Relaxed point defects in Sr2La2O5 (Cmce)

Each is one defect in a periodic cell, named by the atoms that it adds and removes. Nearby atoms may have rearranged, and its site needn't be the most stable one. Unless it was free, the lattice is the bulk crystal's, which may come from another functional.

One interstitial Ni atom (La12NiO30Sr12, charge -1, atomic moments summing to 0.4 μB), loosely relaxed in r2SCAN:
55
Lattice="0 -6.8212 6.8575 6.1382 3.4106 6.8575 -6.1382 3.4106 6.8575" pbc="T T T"
La -0.142 -1.132 2.27
O 1.525 1.113 2.345
O -1.569 1.118 2.719
O 0.003 -3.35 3.415
O 1.573 -1.028 4.468
O -1.6 -1.159 4.561
La -0.007 1.118 4.599
La 0.022 -2.271 5.742
O 1.613 2.253 5.727
O -1.568 2.365 5.905
Sr 2.555 -0.011 6.828
O 0.045 0.046 6.904
Sr -3.654 3.45 6.942
Sr -2.481 0.087 6.98
O -1.548 -2.229 7.836
O 4.629 0.924 7.809
O 1.632 -2.303 7.908
O -4.539 1.189 7.937
La -0.184 -4.546 8.017
La 0.138 2.286 8.03
La 0.031 -1.121 9.154
O -1.582 1.157 9.232
O 1.544 0.984 9.396
Sr 2.492 -3.467 10.105
Sr -2.522 3.451 10.24
O -0.034 -3.364 10.261
Sr 3.626 -0.099 10.278
Sr -3.616 0.123 10.3
O 0.067 3.45 10.26
Sr -2.586 -3.339 10.388
Sr 2.527 3.248 10.626
O 1.66 -1.201 11.332
O -1.571 -0.953 11.335
La -0.056 1.131 11.443
La -0.023 -2.279 12.541
O 4.596 -0.991 12.592
O -1.652 2.333 12.555
La -0.008 4.576 12.577
O -4.532 -1.044 12.679
O 1.549 2.411 12.767
Sr 3.577 -3.386 13.225
Sr 2.577 0.102 13.63
O 6.019 -3.372 13.748
Sr -2.508 0.001 13.713
O 0.018 0.072 13.708
O 1.478 -2.305 14.433
O -1.612 -2.227 14.789
La 0.036 2.31 14.856
Ni 3.028 -2.146 15.42
La 0.074 -1.108 15.974
O -1.56 1.086 16.092
O 1.606 1.242 16.206
O -1.575 -1.118 18.07
O 1.551 -0.945 18.331
La 0.083 1.194 18.254

One interstitial Ni atom (La12NiO30Sr12, charge +1, atomic moments summing to 1 μB), relaxed in r2SCAN:
55
Lattice="0 -6.8212 6.8575 6.1382 3.4106 6.8575 -6.1382 3.4106 6.8575" pbc="T T T"
La -0.038 -1.14 2.277
O 1.554 1.12 2.369
O -1.609 1.173 2.641
O -1.587 -1.132 4.517
O 1.569 -1.04 4.466
La -0.004 1.143 4.611
La 0.001 -2.265 5.72
O 1.564 2.316 5.803
O -1.58 2.358 5.89
O -0.057 -6.768 6.904
O 0.016 0.026 6.893
Sr 2.531 -0.024 6.866
Sr -3.624 3.426 6.932
Sr -2.497 0.063 6.954
O 4.564 1.083 7.823
O -1.567 -2.296 7.868
O 1.605 -2.345 7.919
O -4.542 1.145 7.918
La -0.026 -4.517 7.98
La 0.022 2.281 8.018
La 0.016 -1.131 9.139
O -1.592 1.123 9.241
O 1.594 1.088 9.3
Sr 2.491 -3.42 10.167
Sr 3.633 -0.098 10.238
O -6.128 0.032 10.249
O -0.032 -3.382 10.285
Sr -3.617 0.093 10.295
Sr -2.541 3.449 10.285
O 0.035 3.454 10.26
Sr -2.563 -3.253 10.46
Sr 2.48 3.162 10.592
O 1.611 -1.114 11.297
O -1.583 -0.995 11.346
La -0.105 1.124 11.434
La 0.018 -2.255 12.551
O 4.576 -1.036 12.599
O -1.63 2.336 12.62
La 0.033 4.558 12.577
O -4.531 -1.062 12.679
O 1.559 2.389 12.724
Sr 3.654 -3.534 13.314
Sr 2.567 0.157 13.553
Sr -2.518 -0.001 13.708
O 0.019 0.037 13.701
O 1.592 -2.226 14.521
O -1.582 -2.275 14.779
La 0.029 2.285 14.849
Ni 3.056 -2.012 15.445
La -0.039 -1.094 16.013
O -1.573 1.066 16.073
O 1.604 1.148 16.134
O -1.595 -1.105 18.1
O 1.556 -0.974 18.287
La 0.08 1.186 18.267

One interstitial Ni atom (La12NiO30Sr12, charge +3, atomic moments summing to 1 μB), loosely relaxed in r2SCAN:
55
Lattice="0 -6.8212 6.8575 6.1382 3.4106 6.8575 -6.1382 3.4106 6.8575" pbc="T T T"
La 0.018 -1.187 2.29
O 1.51 1.063 2.471
O -1.635 -1.194 4.396
O 1.611 -1.123 4.448
La 0.024 1.202 4.625
La 0.057 -2.276 5.634
O -1.63 2.271 5.92
O 1.534 2.294 5.981
Sr -2.567 0.164 6.836
Sr 3.622 3.384 6.81
O -0.099 -0.167 6.88
Sr 2.493 -0.009 6.877
O -0.047 -6.764 6.967
Sr -3.649 3.447 7.037
O 1.497 -2.462 7.882
O -4.56 1.081 7.934
O 4.554 1.06 7.883
La -0.012 -4.517 8.044
La -0.058 2.272 8.002
O -1.838 -2.739 8.286
O -1.944 -5.436 9.128
La -0.017 -1.18 9.159
O 1.531 1.037 9.216
O -1.624 1.089 9.198
Sr 3.685 -0.034 10.044
Sr 2.546 -3.377 10.206
O -0.042 3.466 10.211
Sr -3.565 0.095 10.292
Sr 2.47 3.427 10.334
Sr -2.564 3.487 10.354
O 0.013 -3.42 10.457
Sr -2.5 -3.154 10.879
O 1.714 -1.121 11.209
O -1.455 -0.94 11.322
La -0.11 1.222 11.329
O -4.357 -1.227 12.529
La 0.183 -2.143 12.61
O 1.549 2.516 12.587
La -0.013 4.586 12.585
O 4.688 -0.95 12.653
O -1.605 2.369 12.664
Sr 2.626 0.356 13.052
O 0.117 0.073 13.556
Sr -2.488 -0.005 13.656
O -1.534 -2.259 14.669
La 0.049 2.221 14.758
O 1.819 -2.108 14.851
Ni 3.005 -0.752 15.395
O 1.816 0.59 15.736
La -0.079 -1.108 16.036
O -1.524 1.027 15.982
O 0.111 3.267 17.039
O -1.635 -1.03 18.195
O 1.519 -0.978 18.272
La -0.004 1.13 18.342
